Relaxed point defects in H2C5Si5 (P-3m1)

Each is one defect in a periodic cell, named by the atoms that it adds and removes. Nearby atoms may have rearranged, and its site needn't be the most stable one. Unless it was free, the lattice is the bulk crystal's, which may come from another functional.

One Si vacancy (C90H36Si89, charge -2, atomic moments summing to 1.2 μB), loosely relaxed in r2SCAN+rVV10:
215
Lattice="9.2417 0 0 4.6209 8.0036 0 0 0 29.9141" pbc="T T T"
H 3.082 1.781 0.774
H 6.164 1.765 0.765
H 9.244 1.781 0.774
H 4.609 4.458 0.765
H 7.719 4.458 0.764
H 10.784 4.455 0.773
H 6.163 7.117 0.774
H 9.249 7.113 0.773
H 12.319 7.114 0.775
C 3.08 1.779 1.878
C 6.161 1.776 1.869
C 9.241 1.779 1.878
C 4.618 4.448 1.869
C 7.704 4.448 1.868
C 10.781 4.448 1.877
C 6.161 7.115 1.879
C 9.242 7.114 1.877
C 12.321 7.114 1.879
Si 1.542 0.892 2.48
Si 4.624 0.891 2.476
Si 7.703 0.892 2.477
Si 3.082 3.561 2.476
Si 6.164 3.56 2.46
Si 9.244 3.561 2.477
Si 4.622 6.227 2.477
Si 7.705 6.227 2.477
Si 10.784 6.227 2.482
C 4.624 0.892 4.347
C 7.703 0.892 4.348
C 3.083 3.561 4.347
C 6.165 3.561 4.327
C 9.244 3.561 4.348
C 4.623 6.227 4.348
C 7.705 6.227 4.348
C 1.543 0.892 4.35
C 10.785 6.228 4.354
Si 0.004 0.005 4.995
Si 3.086 0.005 4.994
Si 6.166 0.007 4.996
Si 1.545 2.674 4.994
Si 4.631 2.676 4.984
Si 7.702 2.677 4.988
Si 3.086 5.34 4.996
Si 6.166 5.335 4.988
Si 9.245 5.34 4.997
C 4.631 2.677 6.844
C 7.702 2.677 6.85
C 0.004 0.005 6.86
C 3.087 0.006 6.858
C 6.167 0.007 6.866
C 1.546 2.675 6.858
C 3.087 5.342 6.867
C 6.167 5.336 6.851
C 9.248 5.342 6.867
Si 3.083 1.784 7.509
Si 6.167 1.791 7.506
Si 9.257 1.784 7.509
Si 10.791 4.449 7.507
Si 4.632 4.45 7.506
Si 7.706 4.452 7.509
Si 6.17 7.13 7.508
Si 9.246 7.126 7.507
Si 12.333 7.124 7.507
C 3.198 1.851 9.318
C 9.124 1.863 9.32
C 6.172 6.97 9.32
C 6.172 1.781 9.384
C 4.625 4.461 9.384
C 7.716 4.459 9.386
C 10.791 4.457 9.378
C 9.252 7.123 9.378
C 12.329 7.122 9.38
Si 4.596 0.899 10.014
Si 7.742 0.895 10.021
Si 3.074 3.538 10.013
Si 9.264 3.547 10.017
Si 6.173 3.569 10.007
Si 10.791 6.235 10.007
Si 4.641 6.262 10.022
Si 7.702 6.255 10.019
C 4.621 0.899 11.896
C 7.723 0.898 11.903
C 3.085 3.56 11.896
C 6.173 3.569 11.906
C 9.259 3.56 11.905
C 4.635 6.246 11.905
C 7.709 6.246 11.907
C 10.793 6.236 11.901
C 1.548 0.897 12.487
Si 6.168 1.776 12.493
Si 10.792 4.447 12.497
Si 4.618 4.46 12.494
Si 7.72 4.461 12.501
Si 9.244 7.128 12.498
Si 12.335 7.126 12.501
Si 3.107 1.798 12.61
Si 9.23 1.801 12.618
Si 6.171 7.098 12.62
H 6.163 1.764 13.986
H 3.486 2.02 14.049
H 4.605 4.459 13.987
H 7.729 4.464 13.994
H 10.79 4.457 13.994
H 9.253 7.12 13.995
H 12.319 7.116 13.998
H 8.839 2.029 14.053
H 6.171 6.642 14.054
H 1.533 0.874 15.893
H 4.619 0.871 15.905
H 7.688 0.871 15.905
H 3.073 3.546 15.904
H 6.154 3.542 15.902
H 9.233 3.545 15.905
H 4.61 6.208 15.905
H 7.696 6.208 15.905
H 10.774 6.21 15.907
Si 1.53 0.872 17.381
Si 4.611 0.871 17.389
Si 7.69 0.871 17.39
Si 3.07 3.54 17.389
Si 6.151 3.54 17.389
Si 9.231 3.54 17.389
Si 4.61 6.207 17.389
Si 7.691 6.207 17.389
Si 10.771 6.208 17.392
C 3.067 1.758 18.01
C 6.148 1.759 18.013
C 9.229 1.758 18.01
C 4.608 4.426 18.012
C 7.688 4.426 18.012
C 10.769 4.427 18.013
C 6.148 7.095 18.01
C 9.229 7.095 18.014
C 12.309 7.095 18.014
Si 3.071 1.765 19.898
Si 6.151 1.765 19.899
Si 9.232 1.764 19.898
Si 4.611 4.432 19.899
Si 7.692 4.432 19.899
Si 10.773 4.433 19.9
Si 6.151 7.101 19.898
Si 9.232 7.101 19.9
Si 12.312 7.1 19.9
C 1.533 0.878 20.533
C 4.614 0.878 20.534
C 7.694 0.878 20.534
C 3.073 3.546 20.534
C 6.154 3.546 20.535
C 9.234 3.546 20.534
C 4.614 6.214 20.534
C 7.694 6.214 20.534
C 10.775 6.214 20.536
Si 1.536 0.883 22.414
Si 4.616 0.883 22.415
Si 7.697 0.883 22.416
Si 3.076 3.55 22.415
Si 6.157 3.551 22.416
Si 9.237 3.551 22.415
Si 4.616 6.219 22.416
Si 7.697 6.219 22.416
Si 10.777 6.218 22.416
C 1.538 2.664 23.041
C 4.619 2.664 23.042
C 7.699 2.664 23.042
C 3.079 5.332 23.042
C 6.159 5.332 23.042
C 9.239 5.332 23.042
C 4.619 8 23.041
C 7.699 8 23.041
C 10.78 8 23.042
Si 3.08 0.001 24.923
Si 6.161 0.001 24.924
Si 9.241 0.001 24.923
Si 4.621 2.669 24.924
Si 7.701 2.668 24.924
Si 10.781 2.668 24.923
Si 3.08 5.337 24.924
Si 6.161 5.337 24.924
Si 9.241 5.336 24.923
C 3.082 1.782 25.552
C 6.163 1.782 25.552
C 9.244 1.782 25.552
C 4.623 4.45 25.552
C 7.703 4.45 25.552
C 10.784 4.45 25.552
C 6.163 7.118 25.552
C 9.243 7.118 25.552
C 12.324 7.118 25.552
Si 3.083 1.786 27.435
Si 6.164 1.785 27.435
Si 9.244 1.785 27.435
Si 4.623 4.453 27.435
Si 7.704 4.453 27.435
Si 10.785 4.453 27.435
Si 6.164 7.121 27.435
Si 9.244 7.121 27.435
Si 12.325 7.121 27.435
C 1.546 0.899 28.022
C 4.626 0.899 28.022
C 7.707 0.899 28.022
C 3.086 3.566 28.022
C 6.166 3.567 28.022
C 9.247 3.566 28.022
C 4.626 6.234 28.022
C 7.707 6.235 28.022
C 10.787 6.234 28.022
H 1.543 0.897 29.126
H 4.623 0.897 29.126
H 7.705 0.897 29.126
H 3.083 3.565 29.126
H 6.164 3.565 29.127
H 9.245 3.565 29.126
H 4.624 6.233 29.126
H 7.704 6.233 29.126
H 10.785 6.233 29.126

One Si vacancy (C90H36Si89, charge +1, atomic moments summing to 0.4 μB), loosely relaxed in r2SCAN+rVV10:
215
Lattice="9.2417 0 0 4.6209 8.0036 0 0 0 29.9141" pbc="T T T"
H 3.081 1.777 0.803
H 6.165 1.765 0.795
H 9.243 1.777 0.802
H 4.612 4.455 0.795
H 7.714 4.453 0.794
H 10.783 4.452 0.801
H 6.161 7.114 0.802
H 9.248 7.111 0.801
H 12.319 7.111 0.802
C 3.079 1.776 1.907
C 6.16 1.774 1.9
C 9.24 1.776 1.907
C 4.618 4.445 1.899
C 7.701 4.445 1.898
C 10.78 4.444 1.905
C 6.159 7.111 1.907
C 9.241 7.111 1.905
C 12.32 7.111 1.906
Si 1.541 0.888 2.491
Si 4.623 0.887 2.488
Si 7.702 0.887 2.489
Si 3.081 3.558 2.488
Si 6.162 3.557 2.476
Si 9.243 3.558 2.488
Si 4.621 6.224 2.489
Si 7.704 6.224 2.488
Si 10.783 6.224 2.493
C 1.542 0.889 4.38
C 4.623 0.889 4.377
C 7.702 0.889 4.379
C 3.082 3.558 4.377
C 6.162 3.556 4.361
C 9.243 3.559 4.377
C 4.622 6.225 4.379
C 7.704 6.224 4.377
C 10.784 6.225 4.383
Si 0.003 0.001 5.001
Si 3.086 0 5
Si 6.165 0.001 5.007
Si 1.544 2.671 5
Si 4.627 2.671 4.993
Si 7.702 2.672 4.991
Si 3.084 5.337 5.007
Si 6.165 5.333 4.992
Si 9.245 5.338 5.007
C 0.003 0.001 6.896
C 3.088 0.001 6.893
C 6.167 0.003 6.9
C 1.545 2.673 6.893
C 4.629 2.672 6.88
C 7.694 2.677 6.879
C 3.086 5.338 6.9
C 6.165 5.324 6.88
C 9.248 5.339 6.901
Si 3.08 1.778 7.5
Si 6.165 1.784 7.516
Si 9.252 1.782 7.496
Si 4.628 4.447 7.518
Si 7.708 4.451 7.519
Si 10.79 4.451 7.526
Si 6.169 7.121 7.496
Si 9.25 7.119 7.526
Si 12.328 7.117 7.526
C 3.24 1.871 9.349
C 9.064 1.898 9.335
C 6.174 6.899 9.335
C 6.166 1.79 9.408
C 4.631 4.445 9.409
C 7.704 4.449 9.409
C 10.789 4.456 9.418
C 9.253 7.116 9.418
C 12.328 7.117 9.418
Si 4.622 0.868 10.071
Si 7.716 0.87 10.07
Si 3.065 3.57 10.07
Si 6.172 3.565 10.051
Si 9.263 3.579 10.065
Si 4.612 6.245 10.069
Si 7.73 6.235 10.065
Si 10.791 6.231 10.056
C 4.629 0.891 11.945
C 7.713 0.891 11.945
C 3.085 3.566 11.945
C 6.171 3.564 11.94
C 9.253 3.567 11.946
C 4.628 6.236 11.945
C 7.714 6.234 11.945
C 10.792 6.232 11.949
C 1.551 0.897 12.371
Si 3.133 1.81 12.623
Si 6.168 1.782 12.553
Si 9.204 1.811 12.62
Si 4.627 4.452 12.554
Si 7.708 4.452 12.557
Si 10.788 4.452 12.569
Si 6.169 7.066 12.62
Si 9.249 7.117 12.569
Si 12.328 7.118 12.57
H 6.166 1.777 14.04
H 4.622 4.451 14.041
H 7.711 4.452 14.044
H 3.289 1.899 14.102
H 9.045 1.9 14.099
H 10.784 4.447 14.056
H 6.168 6.884 14.099
H 9.243 7.115 14.056
H 12.327 7.116 14.057
H 1.527 0.882 15.868
H 4.607 0.882 15.873
H 7.689 0.882 15.872
H 3.067 3.55 15.873
H 9.229 3.55 15.873
H 6.149 3.55 15.869
H 4.609 6.218 15.873
H 7.688 6.217 15.872
H 10.769 6.218 15.871
Si 1.525 0.879 17.359
Si 4.606 0.879 17.36
Si 7.686 0.879 17.36
Si 3.066 3.547 17.36
Si 6.146 3.547 17.358
Si 9.226 3.547 17.36
Si 4.606 6.215 17.36
Si 7.687 6.215 17.36
Si 10.767 6.215 17.359
C 3.063 1.766 17.974
C 6.144 1.767 17.974
C 9.224 1.766 17.973
C 4.604 4.434 17.974
C 7.684 4.434 17.975
C 10.765 4.434 17.974
C 6.144 7.102 17.974
C 9.225 7.102 17.974
C 12.305 7.102 17.974
Si 3.069 1.771 19.865
Si 6.15 1.771 19.866
Si 9.231 1.771 19.865
Si 4.61 4.439 19.866
Si 7.69 4.439 19.866
Si 10.771 4.439 19.865
Si 6.15 7.108 19.865
Si 9.23 7.107 19.865
Si 12.312 7.108 19.866
C 1.531 0.883 20.501
C 4.611 0.883 20.5
C 7.692 0.883 20.5
C 3.071 3.551 20.5
C 6.152 3.551 20.501
C 9.232 3.551 20.5
C 4.611 6.219 20.5
C 7.692 6.219 20.5
C 10.773 6.219 20.5
Si 1.538 0.888 22.386
Si 4.618 0.888 22.385
Si 7.699 0.888 22.385
Si 3.078 3.556 22.385
Si 6.159 3.556 22.385
Si 9.239 3.556 22.385
Si 4.618 6.224 22.385
Si 7.699 6.224 22.385
Si 10.779 6.224 22.384
C 3.079 -0.001 23.014
C 6.159 -0.001 23.014
C 9.24 -0.001 23.014
C 4.619 2.667 23.014
C 7.7 2.667 23.014
C 10.78 2.668 23.014
C 6.159 5.335 23.014
C 9.24 5.335 23.013
C 12.321 5.335 23.013
Si 0.005 0.004 24.899
Si 3.085 0.004 24.899
Si 6.166 0.004 24.898
Si 1.545 2.671 24.899
Si 4.626 2.671 24.899
Si 7.706 2.671 24.899
Si 3.085 5.339 24.898
Si 6.166 5.339 24.899
Si 9.246 5.339 24.898
C 3.086 1.783 25.527
C 6.167 1.783 25.528
C 9.247 1.783 25.528
C 4.626 4.451 25.528
C 7.707 4.451 25.528
C 10.788 4.451 25.527
C 6.167 7.119 25.527
C 9.248 7.118 25.528
C 12.328 7.118 25.527
Si 3.09 1.786 27.413
Si 6.171 1.786 27.413
Si 9.252 1.786 27.413
Si 4.631 4.453 27.413
Si 7.711 4.453 27.413
Si 10.792 4.453 27.413
Si 6.171 7.121 27.413
Si 9.251 7.122 27.413
Si 12.332 7.122 27.413
C 1.552 0.898 27.999
C 4.633 0.898 27.999
C 7.713 0.898 27.999
C 3.092 3.566 27.999
C 6.173 3.566 27.999
C 9.253 3.566 27.999
C 4.633 6.234 27.998
C 7.713 6.234 27.998
C 10.794 6.234 27.998
H 1.551 0.896 29.103
H 4.63 0.896 29.103
H 7.712 0.896 29.103
H 3.091 3.564 29.103
H 6.171 3.564 29.104
H 9.252 3.564 29.103
H 4.631 6.232 29.103
H 7.712 6.232 29.103
H 10.792 6.232 29.102

One Si vacancy (C90H36Si89, charge -1, atomic moments summing to 0.4 μB), loosely relaxed in r2SCAN+rVV10:
215
Lattice="9.2417 0 0 4.6209 8.0036 0 0 0 29.9141" pbc="T T T"
H 3.082 1.78 0.778
H 6.165 1.764 0.771
H 9.244 1.78 0.778
H 4.611 4.457 0.77
H 7.718 4.457 0.771
H 10.784 4.455 0.777
H 6.163 7.116 0.778
H 9.249 7.113 0.778
H 12.32 7.114 0.777
C 3.081 1.778 1.882
C 6.161 1.776 1.875
C 9.242 1.778 1.883
C 4.62 4.448 1.874
C 7.703 4.448 1.875
C 10.783 4.447 1.882
C 6.161 7.114 1.883
C 9.242 7.114 1.882
C 12.322 7.114 1.882
Si 1.543 0.891 2.481
Si 4.624 0.891 2.479
Si 7.704 0.891 2.478
Si 3.084 3.56 2.478
Si 6.164 3.559 2.466
Si 9.245 3.56 2.478
Si 4.623 6.227 2.479
Si 7.705 6.227 2.48
Si 10.785 6.227 2.481
C 6.164 3.56 4.336
C 1.544 0.891 4.354
C 4.624 0.891 4.353
C 7.706 0.89 4.352
C 3.085 3.561 4.351
C 9.247 3.56 4.352
C 4.624 6.226 4.352
C 7.705 6.227 4.353
C 10.786 6.227 4.355
Si 0.007 0.002 4.995
Si 3.086 0.004 4.998
Si 6.167 0.005 4.992
Si 1.549 2.672 4.991
Si 4.63 2.674 4.987
Si 7.704 2.675 4.982
Si 3.088 5.34 4.993
Si 6.167 5.337 4.99
Si 9.247 5.34 4.993
C 0.006 0.002 6.865
C 3.088 0.003 6.866
C 6.168 0.003 6.867
C 1.548 2.674 6.863
C 4.632 2.675 6.853
C 7.702 2.678 6.85
C 3.085 5.341 6.868
C 6.168 5.338 6.855
C 9.249 5.341 6.868
Si 3.082 1.779 7.51
Si 6.17 1.787 7.499
Si 9.256 1.78 7.488
Si 4.633 4.454 7.501
Si 7.706 4.455 7.504
Si 10.79 4.45 7.503
Si 6.17 7.13 7.535
Si 9.247 7.123 7.505
Si 12.334 7.122 7.504
C 3.192 1.85 9.332
C 9.093 1.884 9.313
C 6.17 7.025 9.349
C 6.171 1.782 9.382
C 4.626 4.456 9.384
C 7.715 4.464 9.386
C 10.79 4.456 9.382
C 9.252 7.119 9.382
C 12.329 7.116 9.382
Si 4.597 0.892 10.007
Si 7.725 0.881 10.015
Si 3.074 3.545 10.008
Si 6.174 3.57 10
Si 9.255 3.573 10.011
Si 10.792 6.234 10.006
Si 4.659 6.268 10.003
Si 7.68 6.265 10
C 4.626 0.894 11.896
C 7.72 0.892 11.901
C 3.086 3.564 11.898
C 6.174 3.566 11.904
C 9.257 3.564 11.903
C 4.633 6.238 11.899
C 7.712 6.237 11.901
C 10.793 6.233 11.906
C 1.549 0.896 12.429
Si 6.168 1.778 12.49
Si 10.792 4.449 12.502
Si 4.624 4.456 12.491
Si 7.715 4.459 12.498
Si 9.245 7.121 12.497
Si 12.335 7.117 12.5
Si 3.14 1.815 12.587
Si 9.198 1.817 12.595
Si 6.17 7.059 12.587
H 6.165 1.764 13.984
H 4.612 4.45 13.985
H 7.725 4.453 13.991
H 10.791 4.451 13.997
H 9.25 7.124 13.993
H 12.323 7.116 13.997
H 3.379 1.95 14.058
H 8.954 1.956 14.065
H 6.169 6.778 14.059
H 1.531 0.879 15.891
H 4.615 0.876 15.904
H 7.69 0.876 15.903
H 6.152 3.546 15.902
H 9.234 3.55 15.903
H 3.071 3.55 15.903
H 4.609 6.214 15.903
H 7.696 6.214 15.903
H 10.773 6.215 15.903
Si 1.529 0.877 17.381
Si 4.61 0.876 17.388
Si 7.69 0.876 17.388
Si 3.069 3.545 17.388
Si 6.15 3.545 17.387
Si 9.23 3.545 17.388
Si 4.609 6.213 17.387
Si 7.69 6.212 17.388
Si 10.771 6.213 17.389
C 3.065 1.763 18.007
C 6.147 1.764 18.01
C 9.229 1.763 18.007
C 4.607 4.432 18.01
C 7.687 4.432 18.01
C 10.768 4.432 18.011
C 6.147 7.101 18.008
C 9.228 7.099 18.011
C 12.308 7.099 18.011
Si 3.071 1.768 19.895
Si 6.151 1.768 19.897
Si 9.232 1.768 19.895
Si 4.611 4.436 19.897
Si 7.691 4.436 19.897
Si 10.772 4.436 19.898
Si 6.151 7.104 19.895
Si 9.232 7.104 19.898
Si 12.313 7.104 19.898
C 1.533 0.881 20.532
C 4.613 0.881 20.533
C 7.694 0.881 20.533
C 3.073 3.548 20.533
C 6.154 3.549 20.534
C 9.234 3.548 20.533
C 4.614 6.217 20.533
C 7.694 6.217 20.533
C 10.775 6.217 20.534
Si 1.535 0.883 22.414
Si 4.616 0.884 22.415
Si 7.696 0.884 22.415
Si 3.076 3.551 22.415
Si 6.156 3.552 22.416
Si 9.237 3.551 22.415
Si 4.616 6.219 22.415
Si 7.696 6.219 22.415
Si 10.777 6.219 22.415
C 1.538 2.664 23.042
C 4.618 2.664 23.043
C 7.699 2.664 23.043
C 3.078 5.332 23.042
C 6.159 5.332 23.043
C 9.239 5.332 23.042
C 4.618 8 23.042
C 7.699 8 23.042
C 10.78 8 23.042
Si 6.161 -0.001 24.927
Si 1.54 2.667 24.927
Si 4.621 2.667 24.927
Si 7.701 2.667 24.927
Si 3.08 5.335 24.927
Si 6.161 5.335 24.928
Si 9.241 5.335 24.927
Si 4.62 8.003 24.927
Si 7.701 8.003 24.927
C 3.083 1.78 25.553
C 6.163 1.78 25.553
C 9.244 1.78 25.553
C 4.623 4.448 25.553
C 7.704 4.448 25.553
C 10.784 4.448 25.553
C 6.163 7.116 25.553
C 9.244 7.116 25.553
C 12.324 7.116 25.553
Si 3.084 1.781 27.44
Si 6.164 1.782 27.441
Si 9.245 1.782 27.44
Si 4.624 4.449 27.441
Si 7.704 4.449 27.441
Si 10.785 4.449 27.44
Si 6.164 7.117 27.44
Si 9.245 7.117 27.44
Si 12.326 7.117 27.44
C 1.546 0.895 28.022
C 4.627 0.895 28.022
C 7.707 0.895 28.022
C 3.086 3.563 28.022
C 6.167 3.563 28.023
C 9.247 3.563 28.022
C 4.627 6.23 28.022
C 7.707 6.23 28.022
C 10.788 6.23 28.021
H 1.544 0.893 29.126
H 4.624 0.893 29.126
H 7.705 0.893 29.126
H 3.084 3.56 29.126
H 6.165 3.561 29.127
H 9.245 3.56 29.126
H 4.624 6.229 29.126
H 7.705 6.229 29.126
H 10.785 6.229 29.125

One C vacancy (C89H36Si90, charge +2), loosely relaxed in r2SCAN+rVV10:
215
Lattice="9.2417 0 0 4.6209 8.0036 0 0 0 29.9141" pbc="T T T"
H 3.086 1.762 0.726
H 6.187 1.763 0.73
H 10.784 4.445 0.734
H 4.636 4.451 0.746
H 7.733 4.456 0.747
H 6.2 7.128 0.742
H 9.256 7.114 0.747
H 12.327 7.131 0.733
C 3.083 1.802 1.827
C 6.184 1.802 1.831
C 7.71 4.438 1.849
C 10.803 4.428 1.836
C 6.166 7.109 1.843
C 12.358 7.115 1.834
C 4.634 4.447 1.85
C 9.254 7.112 1.851
H 9.204 1.969 2.076
Si 1.729 0.786 2.538
Si 7.56 0.805 2.535
Si 4.636 0.872 2.466
Si 3.107 3.572 2.461
Si 6.167 3.576 2.46
Si 9.25 3.677 2.512
Si 4.641 6.211 2.459
Si 7.727 6.22 2.46
Si 10.781 6.226 2.464
C 1.541 0.9 4.345
C 4.636 0.895 4.333
C 7.725 0.898 4.345
C 9.255 3.549 4.345
C 3.099 3.562 4.331
C 6.174 3.562 4.332
C 4.636 6.228 4.33
C 7.716 6.227 4.331
C 10.799 6.227 4.333
Si 1.571 2.688 4.993
Si 4.638 2.678 4.987
Si 7.703 2.686 4.997
Si 3.102 5.34 4.987
Si 6.175 5.34 4.987
Si 9.258 5.35 4.991
Si 4.636 7.99 4.997
Si 7.735 7.996 4.995
Si 10.781 7.997 4.998
C 0.017 0.007 6.853
C 3.095 0.009 6.853
C 6.181 0.008 6.855
C 1.559 2.676 6.852
C 4.639 2.676 6.852
C 7.719 2.675 6.854
C 3.1 5.343 6.851
C 6.179 5.343 6.851
C 9.26 5.34 6.851
Si 3.102 1.791 7.497
Si 6.18 1.79 7.499
Si 9.263 1.789 7.496
Si 4.642 4.456 7.497
Si 7.72 4.456 7.498
Si 10.805 4.456 7.498
Si 6.179 7.121 7.498
Si 9.261 7.121 7.496
Si 12.344 7.121 7.499
C 3.103 1.791 9.362
C 6.184 1.791 9.363
C 9.265 1.79 9.361
C 4.644 4.458 9.363
C 7.725 4.458 9.362
C 10.806 4.458 9.362
C 6.184 7.126 9.362
C 9.264 7.126 9.36
C 12.346 7.126 9.363
Si 1.566 0.903 10.008
Si 4.646 0.904 10.007
Si 7.727 0.904 10.008
Si 3.107 3.571 10.009
Si 6.187 3.571 10.009
Si 9.267 3.571 10.008
Si 4.647 6.238 10.009
Si 7.726 6.238 10.008
Si 10.808 6.239 10.008
C 1.569 0.906 11.887
C 4.649 0.906 11.887
C 7.73 0.906 11.887
C 3.109 3.574 11.888
C 6.19 3.574 11.888
C 9.271 3.573 11.887
C 4.649 6.242 11.888
C 7.73 6.242 11.887
C 10.81 6.241 11.887
Si 3.106 1.793 12.512
Si 6.187 1.792 12.512
Si 9.268 1.793 12.512
Si 4.647 4.461 12.513
Si 7.728 4.461 12.512
Si 10.808 4.461 12.512
Si 6.187 7.129 12.512
Si 9.268 7.128 12.512
Si 12.348 7.129 12.512
H 3.105 1.79 13.998
H 6.184 1.789 13.998
H 9.264 1.79 13.998
H 4.643 4.457 13.999
H 7.725 4.458 13.998
H 10.805 4.459 13.998
H 6.185 7.125 13.998
H 9.266 7.126 13.998
H 12.344 7.125 13.998
H 1.515 0.875 15.907
H 4.596 0.876 15.908
H 7.676 0.876 15.908
H 3.056 3.544 15.908
H 6.137 3.544 15.908
H 9.216 3.544 15.907
H 4.596 6.213 15.908
H 7.676 6.212 15.908
H 10.757 6.213 15.908
Si 1.511 0.873 17.4
Si 4.591 0.873 17.4
Si 7.672 0.873 17.4
Si 3.051 3.541 17.4
Si 6.132 3.541 17.4
Si 9.212 3.541 17.4
Si 4.591 6.208 17.4
Si 7.672 6.209 17.4
Si 10.753 6.208 17.4
C 3.05 1.761 18.01
C 6.13 1.761 18.009
C 9.211 1.761 18.009
C 4.59 4.429 18.01
C 7.671 4.429 18.009
C 10.751 4.429 18.01
C 6.13 7.097 18.009
C 9.211 7.097 18.009
C 12.292 7.097 18.009
Si 3.056 1.766 19.902
Si 6.136 1.766 19.902
Si 9.217 1.765 19.901
Si 4.596 4.433 19.902
Si 7.676 4.433 19.902
Si 10.758 4.434 19.902
Si 6.136 7.101 19.902
Si 9.217 7.102 19.902
Si 12.298 7.101 19.902
C 1.516 0.877 20.532
C 4.597 0.877 20.533
C 7.677 0.877 20.532
C 3.056 3.545 20.533
C 6.137 3.545 20.533
C 9.218 3.545 20.532
C 4.597 6.213 20.533
C 7.677 6.213 20.532
C 10.758 6.213 20.533
Si 1.52 0.88 22.414
Si 4.601 0.881 22.415
Si 7.681 0.88 22.414
Si 3.061 3.548 22.416
Si 6.141 3.548 22.415
Si 9.222 3.548 22.414
Si 4.601 6.216 22.415
Si 7.681 6.216 22.414
Si 10.762 6.216 22.415
C 4.603 2.66 23.044
C 7.683 2.66 23.042
C 10.764 2.661 23.042
C 6.143 5.329 23.043
C 9.224 5.328 23.041
C 12.304 5.329 23.043
C 7.683 7.996 23.041
C 10.764 7.996 23.042
C 13.844 7.996 23.042
Si 4.606 2.662 24.924
Si 7.687 2.663 24.922
Si 10.767 2.663 24.921
Si 6.147 5.331 24.923
Si 9.227 5.33 24.921
Si 12.307 5.331 24.924
Si 7.686 7.998 24.921
Si 10.766 7.998 24.922
Si 13.848 7.999 24.922
C 3.067 1.775 25.558
C 6.149 1.775 25.558
C 9.229 1.775 25.556
C 4.608 4.444 25.557
C 7.689 4.443 25.558
C 10.769 4.443 25.558
C 6.149 7.112 25.558
C 9.229 7.111 25.557
C 12.31 7.112 25.558
Si 3.069 1.777 27.434
Si 6.15 1.777 27.434
Si 9.23 1.777 27.43
Si 4.61 4.445 27.432
Si 7.69 4.443 27.434
Si 10.771 4.444 27.433
Si 6.149 7.113 27.434
Si 9.229 7.111 27.431
Si 12.311 7.113 27.434
C 1.53 0.891 28.036
C 4.612 0.888 28.034
C 7.694 0.891 28.036
C 3.073 3.558 28.035
C 6.152 3.557 28.036
C 9.233 3.555 28.036
C 4.612 6.226 28.036
C 7.692 6.224 28.035
C 10.773 6.225 28.035
H 1.51 0.899 29.142
H 4.61 0.884 29.139
H 7.708 0.899 29.142
H 9.231 3.534 29.142
H 3.074 3.559 29.14
H 6.148 3.559 29.141
H 4.611 6.222 29.141
H 7.692 6.222 29.141
H 10.77 6.223 29.14
